Relaxed structures: Cmc21 Bi2GeO5(100) on P21/m ZrS3(001)

2 cells of Bi2GeO5(100) on 3 of ZrS3(001), with [001] along [100]; the film is strained by −0.5% and −4.0% in the plane and +1.8% along its normal. The learned potential PET-MAD placed the film on the substrate, for up to three pairs of terminations. DFT then relaxed up to 6 Å on each side of the interface, with the rest of the substrate held and the rest of the film rigid, and the same atoms of each slab alone.

The interface (24 Bi, 12 Ge, 60 O, 54 S and 18 Zr atoms), relaxed in r2SCAN+rVV10:
168
Lattice="0 5.1429 0 -10.9101 0 0 0 0 64" pbc="T T F"
S -10.007 1.978 7.362
S -6.37 1.978 7.362
S -2.734 1.978 7.362
S -10 5.057 7.355
S -6.364 5.057 7.355
S -2.727 5.057 7.355
Zr -8.184 0.947 8.931
Zr -4.548 0.947 8.931
Zr -0.911 0.947 8.931
S -8.183 3.519 9.844
S -4.546 3.519 9.844
S -0.909 3.519 9.844
S -10.002 0.942 10.795
S -6.365 0.942 10.795
S -2.728 0.942 10.795
Zr -10.001 3.515 11.706
Zr -6.364 3.515 11.706
Zr -2.728 3.515 11.706
S -8.183 2.474 13.266
S -4.546 2.474 13.266
S -0.909 2.474 13.266
S -8.183 4.537 13.286
S -4.546 4.537 13.286
S -0.909 4.537 13.286
S -10.001 1.086 16.306
S -6.364 1.086 16.306
S -2.728 1.086 16.306
S -10.001 3.149 16.326
S -6.364 3.149 16.326
S -2.728 3.149 16.326
Zr -8.183 2.108 17.886
Zr -4.546 2.108 17.886
Zr -0.909 2.108 17.886
S -8.183 4.681 18.783
S -4.546 4.681 18.783
S -0.909 4.681 18.783
S -10.001 2.108 19.756
S -6.364 2.108 19.756
S -2.728 2.108 19.756
Zr -10.001 4.681 20.653
Zr -6.364 4.681 20.653
Zr -2.728 4.681 20.653
S -8.183 0.56 22.232
S -4.546 0.56 22.232
S -0.909 0.56 22.232
S -8.183 3.64 22.212
S -4.546 3.64 22.212
S -0.909 3.64 22.212
S -10.001 2.251 25.252
S -6.364 2.251 25.252
S -2.728 2.251 25.252
S -10.001 4.315 25.272
S -6.364 4.315 25.272
S -2.728 4.315 25.272
Zr -8.183 3.274 26.832
Zr -4.546 3.274 26.832
Zr -0.909 3.274 26.832
S -8.192 0.697 27.736
S -4.55 0.7 27.713
S -0.894 0.711 27.733
S -9.999 3.27 28.712
S -6.365 3.267 28.7
S -2.727 3.276 28.694
Zr -9.999 0.7 29.623
Zr -6.359 0.689 29.591
Zr -2.733 0.712 29.58
S -4.558 1.752 31.118
S -0.932 4.752 31.095
S -8.161 1.75 31.156
S -8.178 4.826 31.22
S -4.518 4.826 31.156
S -0.923 1.676 31.256
O -9.526 1.005 33.92
O -0.058 3.581 33.919
O -4.02 1.045 34.044
O -5.56 3.607 34.001
Bi -5.87 1.662 34.745
Bi -0.422 1.652 34.668
Bi -9.167 4.22 34.68
Bi -3.725 4.222 34.734
O -9.836 2.511 36.259
O -4.4 2.547 36.327
O -10.675 5.083 36.257
O -5.212 5.109 36.315
O -7.963 0.232 36.941
O -2.506 0.234 36.929
O -7.099 2.803 36.941
O -1.643 2.806 36.944
Ge -8.611 1.859 37.287
Ge -3.144 1.859 37.301
Ge -6.46 4.431 37.304
Ge -0.994 4.436 37.283
O -9.032 1.941 38.973
O -3.557 1.92 38.99
O -6.049 4.504 38.992
O -0.576 4.525 38.969
Bi -6.023 1.793 39.947
Bi -0.568 1.793 39.947
Bi -8.982 4.372 39.962
Bi -3.526 4.372 39.962
O -10.206 0.584 41.248
O -4.751 0.584 41.248
O -10.275 3.156 41.246
O -4.821 3.156 41.246
O -7.475 0.584 41.288
O -2.02 0.584 41.288
O -7.553 3.159 41.291
O -2.097 3.159 41.291
Bi -8.754 1.793 42.585
Bi -3.299 1.793 42.585
Bi -6.254 4.369 42.574
Bi -0.799 4.369 42.574
O -6.562 2.124 43.71
O -1.107 2.124 43.71
O -8.472 4.721 43.713
O -3.017 4.721 43.713
O -10.785 0.14 45.257
O -5.33 0.14 45.257
Ge -5.827 1.856 45.257
Ge -0.372 1.856 45.257
O -9.706 2.714 45.258
O -4.251 2.714 45.258
Ge -9.207 4.431 45.255
Ge -3.752 4.431 45.255
O -6.563 2.125 46.803
O -1.107 2.125 46.803
O -8.469 4.724 46.796
O -3.014 4.724 46.796
Bi -8.751 1.793 47.925
Bi -3.296 1.793 47.925
Bi -6.254 4.372 47.94
Bi -0.799 4.372 47.94
O -7.479 0.584 49.226
O -2.024 0.584 49.226
O -7.548 3.156 49.224
O -2.093 3.156 49.224
O -10.203 0.584 49.266
O -4.747 0.584 49.266
O -10.28 3.159 49.269
O -4.825 3.159 49.269
Bi -6.026 1.793 50.563
Bi -0.571 1.793 50.563
Bi -8.981 4.369 50.552
Bi -3.526 4.369 50.552
O -9.031 1.971 51.551
O -3.576 1.971 51.551
O -6.017 4.552 51.554
O -0.562 4.552 51.554
Ge -8.592 1.873 53.232
Ge -3.137 1.873 53.232
Ge -6.461 4.446 53.233
Ge -1.005 4.446 53.233
O -7.97 0.238 53.575
O -2.515 0.238 53.575
O -7.083 2.81 53.571
O -1.628 2.81 53.571
O -9.826 2.495 54.271
O -4.371 2.495 54.271
O -10.685 5.066 54.276
O -5.23 5.066 54.276
Bi -5.858 1.662 55.832
Bi -0.403 1.662 55.832
Bi -9.189 4.233 55.822
Bi -3.734 4.233 55.822
O -9.535 0.991 56.631
O -4.08 0.991 56.631
O -5.509 3.565 56.632
O -0.054 3.565 56.632

The strained slab of Cmc21 Bi2GeO5(100) alone (24 Bi, 12 Ge and 60 O atoms), relaxed in r2SCAN+rVV10:
96
Lattice="0 5.1429 0 -10.9101 0 0 0 0 35.84" pbc="T T F"
O -9.53 0.969 6.576
O -4.075 0.969 6.575
O -5.526 3.54 6.574
O -0.071 3.54 6.575
Bi -5.87 1.619 7.345
Bi -0.415 1.619 7.345
Bi -9.186 4.19 7.346
Bi -3.731 4.19 7.345
O -9.836 2.471 8.922
O -4.38 2.471 8.922
O -10.678 5.041 8.919
O -5.222 5.041 8.919
O -7.962 0.203 9.606
O -2.507 0.203 9.606
O -7.095 2.774 9.617
O -1.64 2.773 9.617
Ge -8.604 1.831 9.953
Ge -3.149 1.832 9.953
Ge -6.454 4.405 9.953
Ge -0.999 4.405 9.953
O -9.039 1.913 11.636
O -3.584 1.913 11.636
O -6.022 4.499 11.634
O -0.568 4.499 11.635
Bi -6.025 1.759 12.611
Bi -0.57 1.759 12.611
Bi -8.983 4.339 12.626
Bi -3.528 4.339 12.626
O -10.208 0.55 13.913
O -4.753 0.55 13.913
O -10.277 3.123 13.911
O -4.822 3.123 13.911
O -7.476 0.55 13.953
O -2.021 0.55 13.953
O -7.554 3.126 13.956
O -2.099 3.126 13.956
Bi -8.755 1.76 15.249
Bi -3.3 1.76 15.249
Bi -6.255 4.336 15.239
Bi -0.8 4.336 15.239
O -6.563 2.091 16.375
O -1.108 2.091 16.375
O -8.473 4.688 16.378
O -3.018 4.688 16.378
O -10.786 0.107 17.922
O -5.331 0.107 17.922
Ge -5.828 1.823 17.922
Ge -0.373 1.823 17.922
O -9.707 2.681 17.923
O -4.252 2.681 17.923
Ge -9.209 4.398 17.92
Ge -3.754 4.398 17.92
O -6.564 2.092 19.468
O -1.109 2.092 19.468
O -8.47 4.691 19.461
O -3.015 4.691 19.461
Bi -8.752 1.759 20.589
Bi -3.297 1.759 20.589
Bi -6.255 4.339 20.604
Bi -0.8 4.339 20.604
O -10.204 0.55 21.931
O -7.48 0.55 21.891
O -4.749 0.55 21.931
O -2.025 0.55 21.891
O -10.281 3.126 21.933
O -7.549 3.123 21.889
O -4.826 3.126 21.933
O -2.094 3.123 21.889
Bi -6.027 1.76 23.227
Bi -0.572 1.76 23.227
Bi -8.982 4.336 23.216
Bi -3.527 4.336 23.216
O -9.032 1.938 24.215
O -3.577 1.938 24.215
O -6.019 4.518 24.219
O -0.564 4.518 24.219
Ge -8.593 1.84 25.897
Ge -3.138 1.84 25.897
Ge -6.462 4.413 25.898
Ge -1.007 4.413 25.898
O -7.971 0.205 26.24
O -2.516 0.205 26.24
O -7.084 2.776 26.236
O -1.629 2.776 26.236
O -9.827 2.462 26.936
O -4.372 2.462 26.936
O -10.687 5.033 26.941
O -5.231 5.033 26.941
Bi -5.859 1.629 28.497
Bi -0.404 1.629 28.497
Bi -9.191 4.2 28.487
Bi -3.736 4.2 28.487
O -9.537 0.958 29.296
O -4.082 0.958 29.296
O -5.51 3.532 29.297
O -0.055 3.532 29.297
